Relaxed structures from a DFT study of a single Mo adatom on Mo(110) with Au in a quarter of its top layer

They can include metastable forms and reference structures, such as a clean host or a free molecule. Learned potentials proposed many of the starting structures, and made any amorphous part.

A clean slab (Au4Mo60), relaxed in r2SCAN+rVV10 with the first 32 atoms held:
64
Lattice="10.8887 0 0 -3.6296 10.266 0 0 0 22.2" pbc="T T F"
Mo 0 0 2
Mo 2.722 0 2
Mo 5.444 0 2
Mo 8.166 0 2
Mo -0.907 2.567 2
Mo 1.815 2.567 2
Mo 4.537 2.567 2
Mo 7.259 2.567 2
Mo -1.815 5.133 2
Mo 0.907 5.133 2
Mo 3.63 5.133 2
Mo 6.352 5.133 2
Mo -2.722 7.699 2
Mo 0 7.699 2
Mo 2.722 7.699 2
Mo 5.444 7.699 2
Mo 0.907 1.283 4.223
Mo 3.63 1.283 4.223
Mo 6.352 1.283 4.223
Mo 9.074 1.283 4.223
Mo 0 3.85 4.223
Mo 2.722 3.85 4.223
Mo 5.444 3.85 4.223
Mo 8.166 3.85 4.223
Mo -0.907 6.416 4.223
Mo 1.815 6.416 4.223
Mo 4.537 6.416 4.223
Mo 7.259 6.416 4.223
Mo -1.815 8.983 4.223
Mo 0.907 8.983 4.223
Mo 3.63 8.983 4.223
Mo 6.352 8.983 4.223
Mo 1.823 2.578 6.446
Mo 7.267 2.578 6.446
Mo 3.621 5.121 6.446
Mo 9.066 5.121 6.446
Mo 0.008 7.711 6.446
Mo 5.453 7.711 6.446
Mo 1.807 10.254 6.446
Mo 7.251 10.254 6.446
Mo 2.684 0.027 6.463
Mo 8.128 0.027 6.463
Mo -0.869 2.539 6.463
Mo 4.575 2.539 6.463
Mo 0.869 5.16 6.463
Mo 6.314 5.16 6.463
Mo -2.684 7.673 6.463
Mo 2.76 7.673 6.463
Mo 3.63 1.283 8.529
Mo 9.074 1.283 8.529
Mo 0 3.85 8.529
Mo 5.444 3.85 8.529
Mo 1.815 6.416 8.529
Mo 7.259 6.416 8.529
Mo -1.815 8.983 8.529
Mo 3.63 8.983 8.529
Mo 2.722 3.85 8.551
Mo 8.166 3.85 8.551
Mo 0.907 8.983 8.551
Mo 6.352 8.983 8.551
Au 0.907 1.283 8.943
Au 6.352 1.283 8.943
Au -0.907 6.416 8.943
Au 4.537 6.416 8.943

A clean slab (Au4Mo60), relaxed in PBEsol with the first 32 atoms held:
64
Lattice="10.8412 0 0 -3.6138 10.2212 0 0 0 22.1032" pbc="T T F"
Mo 0 0 1.991
Mo 2.71 0 1.991
Mo 5.421 0 1.991
Mo 8.131 0 1.991
Mo -0.903 2.555 1.991
Mo 1.807 2.555 1.991
Mo 4.517 2.555 1.991
Mo 7.228 2.555 1.991
Mo -1.807 5.111 1.991
Mo 0.903 5.111 1.991
Mo 3.614 5.111 1.991
Mo 6.324 5.111 1.991
Mo -2.71 7.666 1.991
Mo 0 7.666 1.991
Mo 2.71 7.666 1.991
Mo 5.421 7.666 1.991
Mo 0.903 1.278 4.204
Mo 3.614 1.278 4.204
Mo 6.324 1.278 4.204
Mo 9.034 1.278 4.204
Mo 0 3.833 4.204
Mo 2.71 3.833 4.204
Mo 5.421 3.833 4.204
Mo 8.131 3.833 4.204
Mo -0.903 6.388 4.204
Mo 1.807 6.388 4.204
Mo 4.517 6.388 4.204
Mo 7.228 6.388 4.204
Mo -1.807 8.944 4.204
Mo 0.903 8.944 4.204
Mo 3.614 8.944 4.204
Mo 6.324 8.944 4.204
Mo 2.678 0.023 6.426
Mo 8.099 0.023 6.426
Mo -0.872 2.533 6.426
Mo 4.549 2.533 6.426
Mo 1.812 2.562 6.419
Mo 7.232 2.562 6.419
Mo 0.871 5.133 6.426
Mo 3.609 5.104 6.419
Mo 6.292 5.133 6.426
Mo 9.03 5.104 6.419
Mo -2.678 7.643 6.426
Mo 2.742 7.643 6.426
Mo 0.005 7.673 6.419
Mo 5.425 7.673 6.419
Mo 1.802 10.215 6.419
Mo 7.223 10.215 6.419
Mo 3.614 1.278 8.485
Mo 9.034 1.278 8.485
Mo 0 3.833 8.485
Mo 2.71 3.833 8.513
Mo 5.421 3.833 8.485
Mo 8.131 3.833 8.513
Mo 1.807 6.388 8.485
Mo 7.228 6.388 8.485
Mo -1.807 8.944 8.485
Mo 0.903 8.944 8.513
Mo 3.614 8.944 8.485
Mo 6.324 8.944 8.513
Au 0.903 1.278 8.916
Au 6.324 1.278 8.916
Au -0.903 6.388 8.916
Au 4.517 6.388 8.916

A clean slab (Au4Mo60), relaxed in RPBE with the first 32 atoms held:
64
Lattice="10.9981 0 0 -3.666 10.3691 0 0 0 22.4231" pbc="T T F"
Mo 0 0 2.02
Mo 2.749 0 2.02
Mo 5.499 0 2.02
Mo 8.249 0 2.02
Mo -0.916 2.592 2.02
Mo 1.833 2.592 2.02
Mo 4.583 2.592 2.02
Mo 7.332 2.592 2.02
Mo -1.833 5.185 2.02
Mo 0.916 5.185 2.02
Mo 3.666 5.185 2.02
Mo 6.416 5.185 2.02
Mo -2.749 7.777 2.02
Mo 0 7.777 2.02
Mo 2.75 7.777 2.02
Mo 5.499 7.777 2.02
Mo 0.916 1.296 4.265
Mo 3.666 1.296 4.265
Mo 6.416 1.296 4.265
Mo 9.165 1.296 4.265
Mo 0 3.888 4.265
Mo 2.749 3.888 4.265
Mo 5.499 3.888 4.265
Mo 8.249 3.888 4.265
Mo -0.916 6.481 4.265
Mo 1.833 6.481 4.265
Mo 4.582 6.481 4.265
Mo 7.332 6.481 4.265
Mo -1.833 9.073 4.265
Mo 0.916 9.073 4.265
Mo 3.666 9.073 4.265
Mo 6.416 9.073 4.265
Mo 2.714 0.025 6.522
Mo 8.213 0.025 6.522
Mo -0.881 2.567 6.522
Mo 1.838 2.6 6.514
Mo 4.618 2.567 6.522
Mo 7.337 2.6 6.514
Mo 0.881 5.21 6.522
Mo 3.661 5.177 6.514
Mo 6.38 5.21 6.522
Mo 9.16 5.177 6.514
Mo -2.714 7.752 6.522
Mo 0.005 7.784 6.514
Mo 2.785 7.752 6.522
Mo 5.504 7.784 6.514
Mo 1.828 10.362 6.514
Mo 7.327 10.362 6.514
Mo 3.666 1.296 8.604
Mo 9.165 1.296 8.604
Mo 0 3.888 8.604
Mo 2.749 3.888 8.632
Mo 5.499 3.888 8.604
Mo 8.249 3.888 8.632
Mo 1.833 6.481 8.604
Mo 7.332 6.481 8.604
Mo -1.833 9.073 8.604
Mo 0.916 9.073 8.632
Mo 3.666 9.073 8.604
Mo 6.416 9.073 8.632
Au 0.916 1.296 9.119
Au 6.416 1.296 9.119
Au -0.916 6.481 9.119
Au 4.582 6.481 9.119
